Relaxed structures from a DFT study of these cases:
- a regular C-C bond near the interface of SiO2 on the polar faces of 4H-SiC (model 4)
- a regular C-C bond with added H near the interface of SiO2 on the polar faces of 4H-SiC (model 4)

They can include metastable forms and reference structures, such as a clean host or a free molecule. Learned potentials proposed many of the starting structures, and made any amorphous part.

A periodic cell (C92H9O62Si118, charge +1), relaxed in r2SCAN:
281
Lattice="11.0972 0 0 -0.4268 11.089 0 -0.2095 -0.4619 25.8273" pbc="T T T"
C 8.884 4.12 0.644
C 10.213 9.212 0.554
C 1.644 0.392 0.709
C 9.737 1.122 0.717
C 6.712 1.917 0.69
C 0.76 3.328 0.71
C 7.174 9.963 0.678
C 4.179 10.665 0.741
C 3.768 2.574 0.829
C 5.92 4.715 0.809
C 2.945 5.533 0.778
C -0.044 6.278 0.761
C 8.045 7.031 0.788
C 5.069 7.736 0.824
C 2.181 8.56 0.764
Si 6.314 0.151 1.252
Si 0.35 1.607 1.34
Si 8.45 2.371 1.294
Si 10.593 4.568 1.338
Si 1.679 6.787 1.302
Si 9.768 7.519 1.305
Si 0.803 9.746 1.308
Si 8.918 10.457 1.25
Si 3.347 0.841 1.372
Si 2.477 3.817 1.352
Si 7.627 5.304 1.368
Si 4.643 6.006 1.359
Si 6.769 8.238 1.376
Si 5.444 3.056 1.514
Si 3.84 8.971 1.511
C 6.348 0.129 3.195
C 0.363 1.599 3.233
C 8.47 2.35 3.211
C 10.602 4.558 3.236
C 1.662 6.791 3.22
C 9.764 7.524 3.216
C 0.795 9.726 3.216
C 8.91 10.461 3.179
C 3.354 0.847 3.266
C 5.476 3.061 3.35
C 2.49 3.814 3.255
C 7.624 5.295 3.262
C 4.655 6.019 3.265
C 6.774 8.257 3.264
C 3.809 8.987 3.348
Si 9.749 1.104 3.832
Si -0.054 6.292 3.842
Si 10.183 9.239 3.842
Si 7.2 9.986 3.84
Si 1.642 0.363 3.861
Si 6.779 1.834 3.879
Si 3.759 2.575 3.906
Si 0.783 3.325 3.864
Si 8.903 4.063 3.866
Si 5.924 4.8 3.906
Si 2.931 5.543 3.861
Si 8.061 7.026 3.866
Si 5.084 7.744 3.91
Si 2.075 8.499 3.879
Si 4.228 10.728 3.89
C 9.749 1.104 5.737
C -0.059 6.285 5.742
C 10.181 9.243 5.741
C 7.196 9.985 5.745
C 1.645 0.367 5.757
C 6.778 1.839 5.774
C 3.775 2.58 5.786
C 0.786 3.321 5.756
C 8.904 4.058 5.759
C 5.924 4.802 5.786
C 2.929 5.543 5.755
C 8.054 7.022 5.76
C 5.071 7.756 5.789
C 2.071 8.502 5.768
C 4.221 10.726 5.778
Si 8.053 0.61 6.393
Si 5.069 1.354 6.409
Si 2.067 2.096 6.392
Si 10.178 2.824 6.385
Si 7.204 3.566 6.401
Si 4.209 4.31 6.389
Si 1.218 5.049 6.371
Si 9.333 5.786 6.378
Si 6.347 6.528 6.403
Si 3.355 7.266 6.391
Si 0.362 8.01 6.38
Si 8.474 8.753 6.375
Si 5.496 9.49 6.402
Si 2.506 10.229 6.388
Si 10.604 10.968 6.371
C -0.064 -0.114 8.27
C 8.05 0.61 8.295
C 5.071 1.35 8.314
C 2.075 2.105 8.29
C 10.177 2.822 8.294
C 7.205 3.568 8.304
C 4.215 4.306 8.279
C 1.218 5.046 8.265
C 9.327 5.786 8.278
C 6.334 6.532 8.292
C 3.353 7.262 8.289
C 0.36 8.012 8.282
C 8.468 8.755 8.275
C 5.49 9.491 8.314
C 2.505 10.23 8.289
Si 1.646 0.38 8.88
Si 9.747 1.096 8.921
Si 6.783 1.844 8.93
Si 3.793 2.588 8.902
Si 0.782 3.332 8.901
Si 8.913 4.064 8.921
Si 5.919 4.803 8.902
Si 2.928 5.525 8.885
Si -0.06 6.274 8.882
Si 8.041 7.025 8.883
Si 5.054 7.765 8.921
Si 2.076 8.499 8.895
Si 10.173 9.256 8.884
Si 7.2 9.984 8.931
Si 4.206 10.716 8.94
C 1.643 0.391 10.758
C 9.738 1.088 10.834
C 6.79 1.846 10.829
C 3.809 2.586 10.804
C 0.773 3.332 10.806
C 8.919 4.071 10.835
C 5.92 4.805 10.788
C 2.929 5.502 10.772
C -0.052 6.275 10.765
C 8.037 7.031 10.756
C 5.045 7.767 10.827
C 2.076 8.493 10.785
C 10.176 9.262 10.769
C 7.193 9.988 10.844
C 4.196 10.717 10.872
Si 9.759 7.522 11.325
Si 0.797 9.75 11.35
Si 3.331 0.889 11.411
Si 0.344 1.599 11.398
Si 5.524 3.084 11.436
Si 2.495 3.767 11.393
Si 7.625 5.313 11.404
Si 4.623 6.024 11.403
Si 1.663 6.746 11.371
Si 6.766 8.258 11.432
Si 6.343 0.136 11.485
Si 8.495 2.349 11.479
Si 10.618 4.589 11.479
Si 3.752 8.981 11.492
Si 8.9 10.446 11.507
C 9.769 7.525 13.145
C 1.71 6.678 13.225
C 0.829 9.774 13.199
C 0.321 1.593 13.266
C 5.692 3.133 13.332
C 2.532 3.606 13.316
C 7.635 5.343 13.287
C 4.602 6.008 13.281
C 6.769 8.25 13.329
C 6.327 0.16 13.394
C 3.289 1.035 13.354
C 8.537 2.365 13.408
C 10.637 4.628 13.497
C 3.726 8.995 13.482
C 8.898 10.41 13.546
H 4.736 2.875 13.809
Si 8.126 7.055 13.831
Si 1.553 0.359 13.886
C 3.179 2.405 13.891
Si 5.935 4.866 13.904
Si 2.934 5.438 13.916
Si 5.079 7.712 13.949
Si 9.77 1.089 14.006
Si 6.864 1.868 14.029
Si 0.727 3.271 13.988
Si 8.87 4.137 14.025
Si 0.004 6.49 13.951
Si 1.901 8.418 13.955
Si 10.332 9.1 13.957
Si 4.176 10.772 14.019
Si 7.109 9.943 14.073
H 3.371 2.481 14.968
C 0.373 8.021 15.171
O 8.444 7.005 15.445
O 1.448 0.429 15.528
O 5.706 4.928 15.525
O 2.83 5.348 15.534
O 10.02 1.177 15.644
O 0.809 3.005 15.62
O 8.602 4.372 15.644
O 5.35 7.509 15.562
O 6.988 1.913 15.657
O 6.723 9.868 15.694
O 4.222 10.728 15.652
Si 0.416 1.518 16.21
H 0.375 8.069 16.253
Si 8.462 5.767 16.504
Si 5.617 6.219 16.53
Si 5.428 10.232 16.645
Si 2.897 5.474 17.15
Si 6.744 1.859 17.256
O 7.054 6.051 17.314
O 9.795 5.741 17.397
O 1.443 6.093 17.524
O 4.303 6.253 17.48
O 6.257 0.37 17.598
O 5.524 2.874 17.551
O 0.545 1.452 17.785
O 4.841 9.196 17.759
O 3.191 4.09 17.927
O 8.03 2.049 18.23
Si -0.019 6.206 18.249
O -0.347 7.762 18.574
Si 4.483 3.416 18.663
O 10.498 10.377 19.156
Si 0.236 0.867 19.263
Si 4.581 9.592 19.33
O 3.945 -0.29 19.492
O 3.784 2.248 19.479
O 0.051 5.227 19.554
Si -0.013 8.945 19.63
O 5.408 4.303 19.673
O 10.117 1.772 19.847
Si 8.499 1.975 19.803
O 1.59 9.001 19.754
O 5.984 9.944 19.987
O 1.598 0.936 20.13
Si 3.217 0.954 20.212
O 2.244 6.458 20.224
O 4.032 8.333 20.191
O 7.928 3.382 20.411
Si 2.527 8.008 20.626
O 7.925 0.759 20.717
Si 1.087 5.441 20.767
Si 6.441 3.887 20.87
O 8.285 9.296 20.945
O -0.509 8.468 21.096
Si 7.068 10.333 21.081
O 1.824 4.145 21.405
O 5.802 2.593 21.591
O 8.564 6.753 21.719
O 3.646 1.08 21.776
Si 9.16 8.256 21.804
O 6.532 5.141 21.88
O 0.397 6.162 22.04
O 2.142 8.204 22.202
Si 4.577 2.159 22.531
O 6.543 10.064 22.593
Si 7.485 6.108 22.751
Si 2.454 4.368 22.907
O 3.798 3.511 22.964
Si 1.391 7.017 23.034
O 2.621 5.95 23.301
O 6.632 7.377 23.38
O 9.188 8.554 23.41
Si 6.242 8.945 23.733
O 5.212 1.534 23.892
O 8.237 5.178 23.888
O 4.636 9.032 23.948
O 7.656 2.549 24.047
O 2.969 -0.342 24.142
O 0.991 1.432 24.107
O 10.123 3.26 24.091
O 1.477 3.928 24.089
O -0.018 10.057 24.072
O 0.333 7.463 24.177
Si 10.377 8.677 24.516
Si 8.653 3.734 24.575
Si 1.471 0.005 24.678
Si 0.472 2.847 24.69
Si 6.277 2.276 24.863
Si 3.464 9.627 24.875
O 7.036 9.472 25.049
O 5.744 3.836 25.219
O 2.452 8.33 25.203
H 9.534 0.672 25.444
H 2.772 5.081 25.515
H -0.257 5.798 25.493
H 7.797 6.569 25.524
H 3.624 2.124 25.562
H 4.798 7.28 25.559

A periodic cell (C92H9O62Si118, charge +1), relaxed in r2SCAN:
281
Lattice="11.0972 0 0 -0.4268 11.089 0 -0.2095 -0.4619 25.8273" pbc="T T T"
C 8.885 4.117 0.644
C 10.212 9.213 0.554
C 1.645 0.391 0.708
C 9.738 1.12 0.718
C 6.713 1.914 0.688
C 0.762 3.327 0.709
C 7.177 9.961 0.685
C 4.18 10.663 0.739
C 3.77 2.572 0.828
C 5.922 4.712 0.809
C 2.947 5.531 0.777
C -0.043 6.276 0.76
C 8.047 7.029 0.789
C 5.072 7.733 0.824
C 2.182 8.558 0.762
Si 6.316 0.149 1.252
Si 0.352 1.605 1.34
Si 8.452 2.369 1.295
Si 10.594 4.566 1.338
Si 1.681 6.785 1.3
Si 9.77 7.518 1.304
Si 0.804 9.745 1.305
Si 8.921 10.457 1.255
Si 3.349 0.838 1.371
Si 2.479 3.814 1.351
Si 7.629 5.301 1.369
Si 4.646 6.003 1.358
Si 6.772 8.236 1.378
Si 5.446 3.053 1.513
Si 3.842 8.969 1.509
C 6.351 0.127 3.195
C 0.365 1.597 3.234
C 8.473 2.347 3.213
C 10.605 4.555 3.236
C 1.665 6.787 3.219
C 9.768 7.522 3.216
C 0.797 9.724 3.213
C 8.915 10.461 3.183
C 3.356 0.844 3.264
C 5.479 3.057 3.35
C 2.493 3.81 3.255
C 7.627 5.292 3.263
C 4.659 6.015 3.263
C 6.779 8.255 3.265
C 3.812 8.984 3.345
Si 9.752 1.103 3.837
Si -0.05 6.289 3.842
Si 10.186 9.237 3.843
Si 7.205 9.986 3.841
Si 1.644 0.361 3.861
Si 6.782 1.831 3.881
Si 3.761 2.571 3.906
Si 0.785 3.322 3.865
Si 8.907 4.059 3.869
Si 5.928 4.796 3.906
Si 2.935 5.539 3.859
Si 8.065 7.023 3.866
Si 5.088 7.741 3.906
Si 2.078 8.496 3.875
Si 4.231 10.725 3.888
C 9.754 1.104 5.745
C -0.055 6.281 5.741
C 10.185 9.241 5.742
C 7.204 9.986 5.746
C 1.647 0.364 5.756
C 6.782 1.837 5.777
C 3.777 2.574 5.786
C 0.79 3.319 5.757
C 8.909 4.054 5.764
C 5.928 4.796 5.787
C 2.934 5.54 5.753
C 8.059 7.019 5.759
C 5.078 7.753 5.782
C 2.074 8.5 5.762
C 4.226 10.723 5.775
Si 8.057 0.611 6.401
Si 5.073 1.35 6.409
Si 2.068 2.092 6.392
Si 10.187 2.823 6.395
Si 7.209 3.562 6.405
Si 4.213 4.303 6.388
Si 1.223 5.046 6.37
Si 9.337 5.782 6.379
Si 6.352 6.523 6.398
Si 3.361 7.266 6.381
Si 0.365 8.007 6.377
Si 8.478 8.75 6.375
Si 5.504 9.487 6.395
Si 2.51 10.227 6.383
Si 10.607 10.965 6.376
C -0.063 -0.118 8.276
C 8.055 0.616 8.311
C 5.075 1.345 8.313
C 2.074 2.099 8.288
C 10.191 2.823 8.312
C 7.212 3.564 8.312
C 4.218 4.295 8.28
C 1.227 5.046 8.265
C 9.331 5.781 8.279
C 6.34 6.524 8.286
C 3.363 7.266 8.273
C 0.363 8.008 8.279
C 8.471 8.75 8.275
C 5.504 9.488 8.299
C 2.511 10.228 8.28
Si 1.65 0.373 8.884
Si 9.756 1.098 8.94
Si 6.778 1.846 8.944
Si 3.786 2.571 8.902
Si 0.801 3.335 8.919
Si 8.922 4.061 8.933
Si 5.921 4.797 8.898
Si 2.94 5.533 8.868
Si -0.056 6.27 8.881
Si 8.044 7.018 8.883
Si 5.066 7.765 8.903
Si 2.082 8.498 8.881
Si 10.174 9.249 8.885
Si 7.208 9.983 8.932
Si 4.218 10.703 8.927
C 2.95 5.527 10.743
C 1.65 0.376 10.758
C 3.788 2.553 10.804
C 0.812 3.344 10.841
C 8.929 4.066 10.85
C 5.916 4.799 10.788
C -0.052 6.267 10.763
C 8.036 7.019 10.758
C 5.066 7.77 10.803
C 2.081 8.492 10.764
C 10.171 9.251 10.768
C 7.206 9.992 10.846
C 4.216 10.69 10.836
C 9.751 1.099 10.858
C 6.772 1.855 10.864
Si 1.664 6.753 11.341
Si 9.757 7.51 11.327
Si 0.792 9.736 11.344
Si 3.35 0.822 11.427
Si 0.377 1.603 11.419
Si 5.465 3.09 11.422
Si 2.552 3.813 11.395
Si 7.623 5.297 11.406
Si 4.639 6.045 11.38
Si 6.779 8.263 11.428
Si 6.342 0.123 11.488
Si 8.484 2.35 11.499
Si 10.636 4.582 11.502
Si 3.763 8.96 11.468
Si 8.913 10.451 11.517
C 9.747 7.488 13.148
C 1.681 6.704 13.188
C 0.783 9.727 13.184
C 3.3 0.647 13.324
C 0.379 1.611 13.282
C 2.705 3.763 13.324
C 7.605 5.294 13.297
C 4.629 6.053 13.261
C 6.789 8.264 13.327
C 6.316 0.136 13.399
C 8.452 2.367 13.429
C 5.313 3.124 13.365
C 3.739 8.898 13.447
C 10.676 4.592 13.528
C 8.922 10.426 13.563
H 3.532 1.604 13.809
Si 8.108 7.034 13.833
Si 1.581 0.294 13.881
C 3.934 3.182 13.9
Si 5.887 4.885 13.911
Si 2.952 5.593 13.898
Si 5.111 7.712 13.935
Si 1.882 8.416 13.937
Si 9.781 1.126 14.019
Si 6.729 1.869 14.049
Si 0.893 3.28 14.005
Si 8.88 4.114 14.046
Si -0.003 6.468 13.953
Si 10.319 9.07 13.955
Si 4.188 10.615 13.988
Si 7.14 9.958 14.083
H 3.866 2.985 14.976
C 0.371 7.997 15.168
O 8.425 6.99 15.445
O 1.435 0.365 15.526
O 5.684 4.937 15.531
O 2.829 5.49 15.516
O 10.051 1.271 15.648
O 0.977 2.98 15.629
O 5.376 7.516 15.555
O 4.229 10.589 15.626
O 6.902 1.948 15.663
O 8.6 4.364 15.661
O 6.767 9.876 15.709
Si 0.478 1.515 16.2
H 0.376 8.047 16.249
Si 8.462 5.761 16.512
Si 5.621 6.236 16.539
Si 5.441 10.19 16.641
Si 2.894 5.535 17.142
Si 6.689 1.858 17.268
O 7.052 6.041 17.323
O 9.797 5.754 17.401
O 1.44 6.137 17.531
O 4.309 6.29 17.489
O 6.197 0.367 17.572
O 5.485 2.882 17.574
O 0.587 1.447 17.779
O 4.887 9.171 17.79
O 3.18 4.134 17.894
O 7.983 2.026 18.232
Si -0.023 6.232 18.255
O -0.364 7.783 18.583
Si 4.442 3.448 18.671
O 10.479 10.395 19.158
Si 0.232 0.883 19.252
Si 4.575 9.629 19.336
O 3.92 -0.257 19.443
O 3.719 2.296 19.488
O 0.056 5.25 19.555
Si -0.027 8.968 19.637
O 5.376 4.326 19.681
O 10.111 1.807 19.801
Si 8.489 1.984 19.795
O 1.576 9.02 19.765
O 5.947 10.04 20.022
O 1.576 0.941 20.149
Si 3.196 0.97 20.202
O 2.252 6.483 20.23
O 4.024 8.381 20.214
O 7.909 3.395 20.388
Si 2.521 8.035 20.638
O 7.97 0.771 20.748
Si 1.093 5.464 20.766
Si 6.426 3.899 20.862
O 8.242 9.271 20.935
O 10.572 8.496 21.103
Si 7.068 10.356 21.1
O 1.825 4.163 21.401
O 5.793 2.597 21.578
O 8.571 6.748 21.725
O 3.653 1.073 21.762
Si 9.144 8.26 21.804
O 6.528 5.145 21.88
O 0.398 6.182 22.038
O 2.137 8.221 22.215
Si 4.573 2.158 22.523
O 6.558 10.083 22.616
Si 7.485 6.107 22.752
Si 2.451 4.376 22.905
O 3.788 3.506 22.959
Si 1.39 7.028 23.041
O 2.619 5.958 23.303
O 6.635 7.381 23.378
O 9.179 8.565 23.409
Si 6.249 8.948 23.738
O 5.211 1.536 23.884
O 8.235 5.174 23.889
O 4.641 9.033 23.949
O 7.655 2.547 24.046
O 2.969 -0.344 24.141
O 1.001 1.436 24.106
O 10.121 3.253 24.091
O 1.469 3.936 24.084
O -0.023 10.063 24.074
O 0.326 7.468 24.181
Si 10.37 8.683 24.515
Si 8.653 3.73 24.576
Si 1.472 0.006 24.677
Si 0.474 2.848 24.689
Si 6.275 2.274 24.86
Si 3.467 9.626 24.873
O 7.043 9.464 25.058
O 5.743 3.834 25.218
O 2.454 8.327 25.199
H 9.535 0.669 25.445
H 2.775 5.078 25.513
H -0.257 5.797 25.492
H 7.798 6.566 25.525
H 3.626 2.122 25.561
H 4.804 7.277 25.558

A periodic cell (C92H9O62Si118, charge +1), relaxed in r2SCAN:
281
Lattice="11.0972 0 0 -0.4268 11.089 0 -0.2095 -0.4619 25.8273" pbc="T T T"
C 8.885 4.123 0.643
C 10.214 9.214 0.555
C 1.645 0.394 0.71
C 9.738 1.124 0.718
C 6.713 1.919 0.687
C 0.761 3.33 0.712
C 7.175 9.965 0.68
C 4.18 10.667 0.74
C 3.768 2.576 0.829
C 5.921 4.717 0.81
C 2.946 5.535 0.779
C -0.044 6.28 0.761
C 8.046 7.033 0.789
C 5.07 7.737 0.824
C 2.182 8.563 0.763
Si 6.315 0.153 1.254
Si 0.35 1.608 1.344
Si 8.451 2.373 1.297
Si 10.593 4.571 1.341
Si 1.68 6.789 1.304
Si 9.769 7.521 1.309
Si 0.805 9.748 1.311
Si 8.919 10.46 1.254
Si 3.348 0.843 1.375
Si 2.478 3.818 1.355
Si 7.627 5.306 1.372
Si 4.644 6.008 1.361
Si 6.77 8.24 1.379
Si 5.444 3.058 1.515
Si 3.841 8.972 1.512
C 6.349 0.13 3.196
C 0.363 1.6 3.235
C 8.47 2.352 3.212
C 10.602 4.559 3.237
C 1.662 6.792 3.221
C 9.764 7.526 3.219
C 0.795 9.727 3.216
C 8.911 10.463 3.182
C 3.354 0.848 3.266
C 2.489 3.815 3.256
C 7.624 5.296 3.264
C 4.655 6.019 3.265
C 6.775 8.258 3.265
C 3.809 8.988 3.348
C 5.476 3.062 3.35
Si 9.749 1.106 3.838
Si -0.054 6.293 3.846
Si 10.183 9.241 3.847
Si 7.202 9.987 3.845
Si 1.641 0.364 3.865
Si 6.779 1.835 3.883
Si 3.758 2.575 3.909
Si 0.782 3.326 3.868
Si 8.903 4.064 3.872
Si 5.924 4.8 3.909
Si 2.931 5.544 3.863
Si 8.061 7.027 3.871
Si 5.085 7.744 3.912
Si 2.075 8.5 3.881
Si 4.228 10.728 3.892
C 9.749 1.105 5.743
C -0.06 6.285 5.744
C 10.181 9.244 5.745
C 7.199 9.986 5.749
C 1.643 0.367 5.757
C 6.778 1.839 5.776
C 3.773 2.579 5.786
C 0.784 3.323 5.757
C 8.903 4.058 5.764
C 5.924 4.801 5.787
C 2.928 5.545 5.755
C 8.053 7.021 5.764
C 5.073 7.756 5.789
C 2.07 8.504 5.767
C 4.221 10.725 5.778
Si 8.053 0.611 6.4
Si 5.068 1.353 6.41
Si 2.063 2.096 6.393
Si 10.179 2.826 6.394
Si 7.203 3.565 6.407
Si 4.208 4.31 6.389
Si 1.217 5.05 6.375
Si 9.332 5.785 6.384
Si 6.346 6.525 6.408
Si 3.355 7.268 6.391
Si 0.361 8.011 6.384
Si 8.475 8.752 6.382
Si 5.498 9.489 6.403
Si 2.505 10.23 6.39
Si 10.604 10.968 6.38
C -0.065 -0.114 8.28
C 8.049 0.612 8.305
C 5.068 1.349 8.31
C 2.066 2.105 8.284
C 10.178 2.824 8.305
C 7.203 3.566 8.311
C 4.211 4.305 8.276
C 1.217 5.049 8.267
C 9.325 5.784 8.283
C 6.333 6.525 8.299
C 3.354 7.267 8.284
C 0.359 8.011 8.285
C 8.469 8.75 8.283
C 5.495 9.489 8.31
C 2.505 10.231 8.287
Si 1.649 0.382 8.892
Si 9.749 1.098 8.936
Si 6.774 1.843 8.937
Si 3.78 2.584 8.894
Si 0.787 3.337 8.915
Si 8.912 4.063 8.931
Si 5.911 4.794 8.908
Si 2.928 5.531 8.882
Si -0.062 6.274 8.888
Si 8.039 7.019 8.893
Si 5.055 7.764 8.919
Si 2.076 8.502 8.895
Si 10.175 9.254 8.896
Si 7.203 9.981 8.934
Si 4.208 10.712 8.935
C 1.653 0.394 10.768
C 9.741 1.095 10.85
C 6.774 1.844 10.844
C 3.783 2.578 10.773
C 0.784 3.344 10.82
C 8.914 4.069 10.847
C 5.903 4.787 10.805
C 2.931 5.517 10.758
C -0.059 6.273 10.77
C 8.031 7.018 10.772
C 5.051 7.765 10.826
C 2.074 8.497 10.78
C 10.178 9.259 10.783
C 7.203 9.984 10.845
C 4.205 10.707 10.85
Si 9.756 7.517 11.339
Si 3.356 0.881 11.432
Si 0.36 1.609 11.415
Si 5.462 3.055 11.432
Si 2.514 3.79 11.417
Si 7.608 5.294 11.412
Si 4.616 6.029 11.393
Si 1.658 6.753 11.362
Si 6.771 8.259 11.434
Si 0.803 9.758 11.365
Si 6.344 0.119 11.479
Si 8.481 2.347 11.486
Si 10.62 4.587 11.496
Si 3.751 8.979 11.481
Si 8.908 10.45 11.518
C 1.694 6.699 13.212
C 9.745 7.512 13.163
C 0.842 9.804 13.212
C 0.345 1.616 13.276
C 2.627 3.673 13.326
C 7.563 5.28 13.317
C 4.599 6.027 13.289
C 6.775 8.253 13.336
C 6.339 0.122 13.386
C 3.392 1.033 13.354
C 8.461 2.362 13.414
C 5.307 3.007 13.373
C 10.642 4.611 13.519
C 3.731 8.977 13.468
C 8.912 10.42 13.562
C 3.762 2.574 13.791
Si 5.816 4.765 13.817
Si 8.096 7.029 13.834
Si 1.659 0.423 13.876
Si 2.918 5.463 13.886
Si 5.085 7.718 13.917
Si 1.895 8.431 13.945
Si 9.778 1.113 14.009
Si 6.738 1.85 13.991
Si 0.853 3.287 13.971
Si 8.862 4.109 14.031
Si -0.003 6.482 13.953
Si 10.345 9.111 13.956
Si 4.175 10.762 13.975
Si 7.129 9.95 14.079
H 3.739 2.579 14.885
C 0.376 8.018 15.17
O 1.487 0.452 15.524
O 2.844 5.443 15.529
O 8.403 6.987 15.458
O 5.378 7.465 15.537
O 10.043 1.234 15.643
O 6.926 1.938 15.629
O 0.888 3.031 15.617
O 5.587 4.854 15.586
O 4.213 10.69 15.621
O 8.553 4.35 15.66
O 6.73 9.892 15.713
Si 0.463 1.549 16.181
H 5.65 4.023 16.154
H 0.375 8.078 16.252
Si 8.451 5.749 16.501
Si 5.579 6.293 16.598
Si 5.41 10.249 16.626
Si 2.857 5.507 17.139
Si 6.732 1.865 17.226
O 7.013 5.999 17.309
O 5.56 3.014 17.441
O 9.757 5.731 17.424
O 1.405 6.094 17.534
O 4.266 6.297 17.521
O 6.147 0.425 17.586
O 0.561 1.476 17.765
O 4.875 9.191 17.751
O 3.201 4.117 17.903
O 7.995 2.037 18.218
Si -0.053 6.206 18.268
Si 4.489 3.443 18.632
O -0.385 7.758 18.598
O -0.569 10.387 19.148
Si 0.255 0.882 19.231
Si 4.591 9.574 19.325
O 3.872 2.184 19.358
O 3.937 -0.33 19.502
O 0.036 5.221 19.565
Si -0.009 8.95 19.633
O 5.42 4.298 19.652
O 1.597 8.969 19.729
O 10.117 1.769 19.814
Si 8.502 1.97 19.788
O 5.988 9.946 19.984
O 1.624 0.976 20.092
Si 3.241 0.956 20.172
O 2.25 6.434 20.216
O 4.044 8.3 20.165
O 7.941 3.388 20.381
Si 2.536 7.987 20.61
O 7.925 0.762 20.708
Si 1.082 5.435 20.77
Si 6.462 3.896 20.858
O 8.291 9.302 20.942
O -0.495 8.502 21.111
Si 7.072 10.336 21.081
O 1.815 4.137 21.41
O 5.821 2.607 21.579
O 3.661 1.127 21.732
O 8.582 6.767 21.717
O 6.552 5.16 21.849
Si 9.171 8.272 21.811
O 0.397 6.172 22.034
O 2.154 8.198 22.184
Si 4.593 2.182 22.519
O 6.545 10.07 22.591
Si 7.496 6.12 22.744
O 3.818 3.538 22.941
Si 2.458 4.371 22.907
Si 1.392 7.024 23.029
O 2.616 5.953 23.298
O 6.633 7.384 23.366
O 9.187 8.566 23.415
Si 6.242 8.95 23.733
O 5.217 1.548 23.877
O 8.236 5.181 23.879
O 4.636 9.039 23.944
O 7.661 2.556 24.045
O 2.972 -0.333 24.139
O 0.98 1.431 24.107
O 10.131 3.278 24.089
O 1.498 3.913 24.094
O -0.012 10.057 24.071
O 0.332 7.468 24.169
Si 10.379 8.683 24.521
Si 8.657 3.74 24.577
Si 1.472 0.008 24.68
Si 0.474 2.849 24.694
Si 6.28 2.281 24.863
Si 3.465 9.633 24.875
O 7.036 9.47 25.05
O 5.746 3.84 25.218
O 2.45 8.337 25.198
H 9.535 0.673 25.445
H 2.774 5.083 25.516
H -0.257 5.801 25.494
H 7.797 6.571 25.525
H 3.624 2.126 25.562
H 4.8 7.28 25.559
